Relaxed crystal structures

NdZnGa3 (I4mm), relaxed in r2SCAN:
{"group": "I4mm", "cell": {"a": 4.266, "c": 10.532}, "sites": [["Nd", "2a", 0, 0, 0], ["Zn", "2a", 0, 0, 0.3811], ["Ga", "2a", 0, 0, 0.61], ["Ga", "4b", 0, 0.5, 0.251]]}

NdZnGa3 (I-4m2), relaxed in r2SCAN:
{"group": "I-4m2", "cell": {"a": 4.257, "c": 10.553}, "sites": [["Nd", "2a", 0, 0, 0], ["Zn", "2c", 0, 0.5, 0.25], ["Ga", "2d", 0, 0.5, 0.75], ["Ga", "4e", 0, 0, 0.3843]]}

Ba3ZnIn (Cmcm), relaxed in r2SCAN:
{"group": "Cmcm", "cell": {"a": 5.997, "b": 23.698, "c": 5.993}, "sites": [["Ba", "4c", 0, 0.0794, 0.25], ["Ba", "4c", 0, 0.2492, 0.25], ["Ba", "4c", 0, 0.4183, 0.25], ["Zn", "4c", 0, 0.6604, 0.25], ["In", "4c", 0, 0.8389, 0.25]]}

Sr3AgZn (P21/m), relaxed in r2SCAN:
{"group": "P2_1/m", "cell": {"a": 8.927, "b": 4.508, "c": 9.402, "beta": 110.29}, "sites": [["Sr", "2e", 0.0947, 0.25, 0.2302], ["Sr", "2e", 0.3079, 0.25, 0.9279], ["Sr", "2e", 0.6401, 0.25, 0.4067], ["Ag", "2e", 0.6311, 0.25, 0.7971], ["Zn", "2e", 0.044, 0.25, 0.5636]]}

Sr3AgZn (P21/m), relaxed in PBEsol:
{"group": "P2_1/m", "cell": {"a": 8.714, "b": 4.513, "c": 9.172, "beta": 111.03}, "sites": [["Sr", "2e", 0.0883, 0.25, 0.2268], ["Sr", "2e", 0.3112, 0.25, 0.9264], ["Sr", "2e", 0.6379, 0.25, 0.4071], ["Ag", "2e", 0.6392, 0.25, 0.8017], ["Zn", "2e", 0.0439, 0.25, 0.5632]]}

Nb3AuZn (I4mm), relaxed in r2SCAN:
{"group": "I4mm", "cell": {"a": 3.364, "c": 15.106}, "sites": [["Nb", "2a", 0, 0, 0], ["Nb", "2a", 0, 0, 0.6001], ["Nb", "2a", 0, 0, 0.4019], ["Au", "2a", 0, 0, 0.2089], ["Zn", "2a", 0, 0, 0.8017]]}

Ba3ZnIn (Pmc21), relaxed in r2SCAN:
{"group": "Pmc2_1", "cell": {"a": 5.593, "b": 8.679, "c": 8.803}, "sites": [["Ba", "2a", 0, 0.7669, 0], ["Ba", "2b", 0.5, 0.9068, 0.6609], ["Ba", "2b", 0.5, 0.5788, 0.3305], ["Zn", "2a", 0, 0.1513, 0.8911], ["In", "2a", 0, 0.3688, 0.1161]]}
